Relaxed structures: Pnma LaGaO3(100) on P4mm BaTiO3(110)

1 cell of LaGaO3(100) on 2 of BaTiO3(110), with [001] along [1-10]; the film is strained by +3.9% and +2.1% in the plane and −2.1% along its normal. The learned potential PET-MAD placed the film on the substrate, for up to three pairs of terminations. DFT then relaxed up to 6 Å on each side of the interface, with the rest of the substrate held and the rest of the film rigid, and the same atoms of each slab alone.

The interface (14 Ba, 14 Ga, 14 La, 84 O and 14 Ti atoms), relaxed in r2SCAN+rVV10:
140
Lattice="0 5.6231 0 -8.0758 0 0 0 0 51.2" pbc="T T F"
O -6.103 1.396 6.663
O -2.065 1.396 6.663
Ba -4.04 5.618 7.684
Ba -0.002 5.618 7.684
O -4.111 2.929 7.846
O -0.073 2.929 7.846
Ti -6.017 2.592 7.927
Ti -1.979 2.592 7.927
O -6.12 4.353 9.169
O -2.082 4.353 9.169
O -6.091 1.456 9.333
O -2.053 1.456 9.333
Ti -5.972 5.542 10.639
Ti -1.935 5.542 10.639
O -4.129 5.612 10.637
O -0.091 5.612 10.637
Ba -8.06 2.79 10.683
Ba -4.022 2.79 10.683
O -6.101 1.406 12.065
O -2.063 1.406 12.065
O -6.101 4.217 12.065
O -2.063 4.217 12.065
Ba -8.063 0 13.471
Ba -4.025 0 13.471
Ti -5.989 2.812 13.471
O -4.123 2.812 13.471
Ti -1.951 2.812 13.471
O -0.085 2.812 13.471
O -6.101 1.406 14.877
O -2.063 1.406 14.877
O -6.101 4.217 14.877
O -2.063 4.217 14.877
Ti -5.989 0 16.282
O -4.123 0 16.282
Ti -1.951 0 16.282
O -0.085 0 16.282
Ba -8.063 2.812 16.282
Ba -4.025 2.812 16.282
O -6.101 1.406 17.688
O -2.063 1.406 17.688
O -6.101 4.217 17.688
O -2.063 4.217 17.688
Ba -8.063 0 19.094
Ba -4.025 0 19.094
Ti -5.989 2.812 19.094
O -4.123 2.812 19.094
Ti -1.951 2.812 19.094
O -0.085 2.812 19.094
O -6.104 1.415 20.492
O -2.069 1.414 20.493
O -6.106 4.225 20.502
O -2.063 4.224 20.5
Ti -1.94 0 21.905
O -0.093 0.016 21.907
Ba -8.062 2.814 21.901
Ba -4.024 2.816 21.906
Ti -5.979 5.619 21.905
O -4.131 5.622 21.905
O -6.084 1.435 23.291
O -2.08 1.421 23.294
O -6.118 4.246 23.315
O -2.048 4.232 23.314
Ba -4.035 0.002 24.708
Ti -6.013 2.797 24.725
Ti -1.954 2.803 24.723
Ba -8.073 5.62 24.718
O -0.072 2.747 24.769
O -4.117 2.899 24.789
O -6.002 1.422 26.05
O -2.174 1.451 26.064
O -6.236 4.118 26.171
O -1.939 4.146 26.156
La -4.039 2.85 27.426
Ga -6.101 0.025 27.453
Ga -2.025 0.03 27.451
O -0.034 0.374 27.547
La -0.005 2.821 27.503
O -4.075 5.311 27.538
O -2.364 1.531 28.689
O -5.776 1.557 28.667
O -6.394 4.328 28.884
O -1.752 4.304 28.864
La -4.069 0.056 30.048
O -0.028 2.421 30.081
Ga -6.095 2.817 30.129
Ga -2.033 2.814 30.133
O -4.068 3.22 30.158
La -0.035 5.594 30.189
O -5.782 1.27 31.333
O -2.363 1.281 31.336
O -6.39 4.089 31.604
O -1.733 4.094 31.593
La -4.073 2.798 32.71
Ga -6.086 0.018 32.808
Ga -2.047 0.019 32.808
O -0.045 0.406 32.762
La -0.024 2.861 32.907
O -4.052 5.258 32.853
O -5.791 1.584 33.991
O -2.349 1.596 33.993
O -6.391 4.407 34.309
O -1.753 4.394 34.311
La -4.06 0.052 35.398
O -0.014 2.446 35.45
Ga -6.085 2.831 35.495
Ga -2.048 2.83 35.496
O -4.083 3.218 35.538
La -0.035 5.608 35.595
O -5.78 1.255 36.683
O -2.345 1.269 36.681
O -6.382 4.079 36.999
O -1.743 4.067 36.995
O -0.045 0.406 38.137
La -4.073 2.798 38.086
Ga -6.086 0.018 38.184
Ga -2.047 0.019 38.184
O -4.052 5.258 38.228
La -0.024 2.861 38.283
O -5.791 1.584 39.366
O -2.349 1.596 39.369
O -6.38 4.377 39.708
O -1.749 4.379 39.713
La -4.064 0.016 40.726
O -0.025 2.473 40.924
Ga -6.069 2.83 40.909
Ga -2.065 2.832 40.905
O -4.07 3.213 40.913
La -0.031 5.551 41.027
O -5.769 1.211 41.925
O -2.359 1.213 41.925
O -6.343 4.042 42.565
O -1.792 4.041 42.558
O -0.034 0.273 43.403
Ga -5.975 0.135 43.479
Ga -2.153 0.138 43.479
La -4.067 2.72 43.524
O -4.065 5.194 43.567
La -0.03 2.578 43.71
O -5.979 1.689 44.535
O -2.157 1.694 44.538

The strained slab of Pnma LaGaO3(100) alone (14 Ga, 14 La and 42 O atoms), relaxed in r2SCAN+rVV10:
70
Lattice="0 5.6231 0 -8.0758 0 0 0 0 32" pbc="T T F"
O -6.2 3.954 6.982
O -1.941 3.968 6.979
La -4.067 3.051 7.789
O -0.024 0.436 7.952
La -0.029 2.911 7.979
Ga -6.18 5.511 8.027
Ga -1.946 5.517 8.024
O -4.08 5.386 8.086
O -5.842 1.62 8.925
O -2.292 1.617 8.909
O -6.383 4.453 9.598
O -1.76 4.453 9.593
La -4.069 0.073 10.484
O -0.031 2.454 10.573
Ga -6.097 2.819 10.594
Ga -2.037 2.823 10.6
O -4.067 3.167 10.561
La -0.033 0.029 10.767
O -2.334 1.252 11.746
O -5.808 1.249 11.754
O -6.339 4.025 12.174
O -1.782 4.025 12.17
La -4.072 2.8 13.201
Ga -6.085 0.019 13.3
Ga -2.046 0.021 13.299
O -0.044 0.408 13.253
O -4.051 5.26 13.344
La -0.022 2.862 13.398
O -5.79 1.585 14.482
O -2.349 1.597 14.484
O -6.39 4.409 14.8
O -1.752 4.395 14.802
La -4.059 0.053 15.889
O -0.013 2.448 15.941
Ga -6.084 2.832 15.986
Ga -2.047 2.832 15.987
O -4.082 3.219 16.029
La -0.034 5.61 16.086
O -5.779 1.257 17.174
O -2.344 1.271 17.172
O -6.381 4.08 17.49
O -1.742 4.068 17.487
O -0.044 0.408 18.629
La -4.072 2.8 18.577
Ga -6.085 0.019 18.675
Ga -2.046 0.021 18.675
O -4.051 5.26 18.72
La -0.022 2.862 18.774
O -5.79 1.585 19.858
O -2.349 1.597 19.86
O -6.378 4.378 20.199
O -1.748 4.381 20.204
La -4.063 0.017 21.217
O -0.024 2.475 21.415
Ga -6.068 2.831 21.4
Ga -2.064 2.833 21.396
O -4.069 3.215 21.404
La -0.03 5.552 21.519
O -5.768 1.212 22.416
O -2.358 1.214 22.417
O -1.791 4.043 23.049
O -6.341 4.044 23.056
O -0.033 0.274 23.894
Ga -5.974 0.137 23.97
Ga -2.152 0.139 23.971
La -4.066 2.722 24.015
O -4.064 5.195 24.058
La -0.029 2.58 24.201
O -5.978 1.691 25.026
O -2.156 1.696 25.029

The interface (14 Ba, 14 Ga, 14 La, 84 O and 14 Ti atoms), relaxed in r2SCAN+rVV10:
140
Lattice="0 5.6231 0 -8.0758 0 0 0 0 51.2" pbc="T T F"
O -6.103 1.396 6.619
O -2.065 1.396 6.619
Ba -4.04 5.618 7.64
Ba -0.002 5.618 7.64
O -4.111 2.929 7.801
O -0.073 2.929 7.801
Ti -6.017 2.592 7.883
Ti -1.979 2.592 7.883
O -6.12 4.353 9.125
O -2.082 4.353 9.125
O -6.091 1.456 9.289
O -2.053 1.456 9.289
Ba -8.06 2.79 10.639
Ba -4.022 2.79 10.639
Ti -5.972 5.542 10.595
Ti -1.935 5.542 10.595
O -4.129 5.612 10.593
O -0.091 5.612 10.593
O -6.101 1.406 12.021
O -2.063 1.406 12.021
O -6.101 4.217 12.021
O -2.063 4.217 12.021
Ba -8.063 0 13.427
Ba -4.025 0 13.427
Ti -5.989 2.812 13.427
O -4.123 2.812 13.427
Ti -1.951 2.812 13.427
O -0.085 2.812 13.427
O -6.101 1.406 14.832
O -2.063 1.406 14.832
O -6.101 4.217 14.832
O -2.063 4.217 14.832
Ti -5.989 0 16.238
O -4.123 0 16.238
Ti -1.951 0 16.238
O -0.085 0 16.238
Ba -8.063 2.812 16.238
Ba -4.025 2.812 16.238
O -6.101 1.406 17.644
O -2.063 1.406 17.644
O -6.101 4.217 17.644
O -2.063 4.217 17.644
Ba -8.063 0 19.05
Ba -4.025 0 19.05
Ti -5.989 2.812 19.05
O -4.123 2.812 19.05
Ti -1.951 2.812 19.05
O -0.085 2.812 19.05
O -2.065 1.404 20.448
O -6.106 1.405 20.45
O -6.103 4.216 20.456
O -2.069 4.215 20.456
Ti -5.977 0.002 21.859
O -4.132 0.009 21.862
Ba -8.062 2.814 21.861
Ba -4.022 2.813 21.857
Ti -1.94 5.623 21.861
O -0.093 5.614 21.86
O -6.118 1.409 23.249
O -2.048 1.42 23.243
O -6.086 4.218 23.271
O -2.08 4.231 23.272
O -4.11 2.738 24.722
Ti -5.992 2.799 24.675
Ti -1.975 2.795 24.68
O -0.081 2.888 24.745
Ba -8.072 5.618 24.664
Ba -4.036 5.613 24.673
O -6.21 1.442 26.021
O -1.967 1.412 26.005
O -5.976 4.136 26.109
O -2.199 4.107 26.123
Ga -6.064 0.018 27.406
Ga -2.063 0.015 27.407
La -0.003 2.836 27.383
O -4.073 0.36 27.503
La -4.043 2.805 27.452
O -0.038 5.298 27.491
O -6.406 1.513 28.645
O -1.739 1.545 28.623
O -5.787 4.287 28.816
O -2.352 4.314 28.836
La -0.035 0.042 30.003
O -4.069 2.407 30.034
Ga -6.071 2.799 30.084
Ga -2.059 2.804 30.087
O -0.026 3.206 30.112
La -4.072 5.579 30.142
O -6.393 1.263 31.294
O -1.736 1.262 31.284
O -5.78 4.081 31.551
O -2.362 4.075 31.551
O -4.053 0.392 32.715
La -0.025 2.784 32.663
Ga -6.087 0.003 32.762
Ga -2.051 0.005 32.761
O -0.045 5.244 32.806
La -4.074 2.846 32.86
O -6.383 1.569 33.944
O -1.748 1.581 33.947
O -5.783 4.393 34.262
O -2.345 4.379 34.264
La -0.037 0.037 35.352
O -4.083 2.432 35.403
Ga -6.089 2.816 35.449
Ga -2.049 2.816 35.449
O -0.015 3.203 35.491
La -4.062 5.594 35.548
O -6.394 1.241 36.637
O -1.753 1.255 36.634
O -2.354 4.052 36.949
O -5.792 4.064 36.952
La -0.025 2.784 38.039
Ga -6.087 0.003 38.137
Ga -2.051 0.005 38.137
O -4.053 0.392 38.091
La -4.074 2.846 38.236
O -0.045 5.244 38.182
O -6.383 1.569 39.32
O -1.748 1.581 39.322
O -2.383 4.327 39.537
O -5.714 4.381 39.698
La -0.149 0.074 40.782
Ga -6.086 2.777 40.779
Ga -1.999 2.866 40.818
O -4.103 2.472 40.919
O -7.976 3.291 40.865
La -4.045 5.575 40.999
O -6.357 1.21 41.919
O -2.26 4.333 42.016
O -1.631 1.564 42.126
O -5.768 4.161 42.8
Ga -6.287 0.165 43.538
La -8.032 2.763 43.478
La -3.96 2.622 43.624
O -0.107 5.371 43.56
O -3.628 0.352 43.676
Ga -1.985 5.144 43.684
O -6.137 1.673 44.542
O -1.996 3.493 44.583

The strained slab of Pnma LaGaO3(100) alone (14 Ga, 14 La and 42 O atoms), relaxed in r2SCAN+rVV10:
70
Lattice="0 5.6231 0 -8.0758 0 0 0 0 32" pbc="T T F"
O -5.975 3.949 6.94
O -2.157 3.939 6.938
La -0.032 3.034 7.746
O -4.059 0.416 7.912
La -4.059 2.894 7.938
Ga -5.98 5.496 7.987
Ga -2.141 5.493 7.986
O -0.04 5.362 8.051
O -6.328 1.593 8.871
O -1.807 1.606 8.88
O -5.79 4.433 9.557
O -2.342 4.431 9.553
La -0.029 0.052 10.446
O -4.07 2.434 10.534
O -0.025 3.146 10.522
Ga -6.074 2.802 10.556
Ga -2.058 2.8 10.557
La -4.063 0.01 10.726
O -6.364 1.229 11.712
O -1.763 1.23 11.708
O -5.835 4.007 12.136
O -2.311 4.004 12.13
O -4.052 0.39 13.213
La -0.025 2.782 13.161
Ga -6.087 0.001 13.26
Ga -2.051 0.003 13.259
O -0.045 5.242 13.304
La -4.074 2.844 13.358
O -6.383 1.567 14.442
O -1.748 1.579 14.445
O -5.782 4.391 14.76
O -2.344 4.377 14.762
La -0.037 0.035 15.85
O -4.083 2.43 15.901
Ga -6.088 2.814 15.947
Ga -2.049 2.814 15.947
O -0.014 3.201 15.989
La -4.062 5.592 16.046
O -6.394 1.239 17.134
O -1.752 1.253 17.132
O -2.354 4.05 17.447
O -5.791 4.063 17.45
La -0.025 2.782 18.537
Ga -6.087 0.001 18.635
Ga -2.051 0.003 18.635
O -4.052 0.39 18.589
La -4.074 2.844 18.734
O -0.045 5.242 18.68
O -6.383 1.567 19.818
O -1.748 1.579 19.82
O -2.382 4.325 20.035
O -5.713 4.379 20.196
La -0.148 0.072 21.28
Ga -6.086 2.775 21.277
Ga -1.999 2.865 21.316
O -4.103 2.47 21.417
O -7.976 3.289 21.363
La -4.044 5.573 21.497
O -6.356 1.208 22.417
O -2.26 4.332 22.514
O -1.63 1.562 22.624
O -5.768 4.159 23.298
Ga -6.287 0.163 24.035
La -8.032 2.761 23.976
La -3.959 2.62 24.122
O -0.107 5.369 24.058
O -3.627 0.35 24.174
Ga -1.984 5.142 24.182
O -6.137 1.671 25.04
O -1.996 3.491 25.081
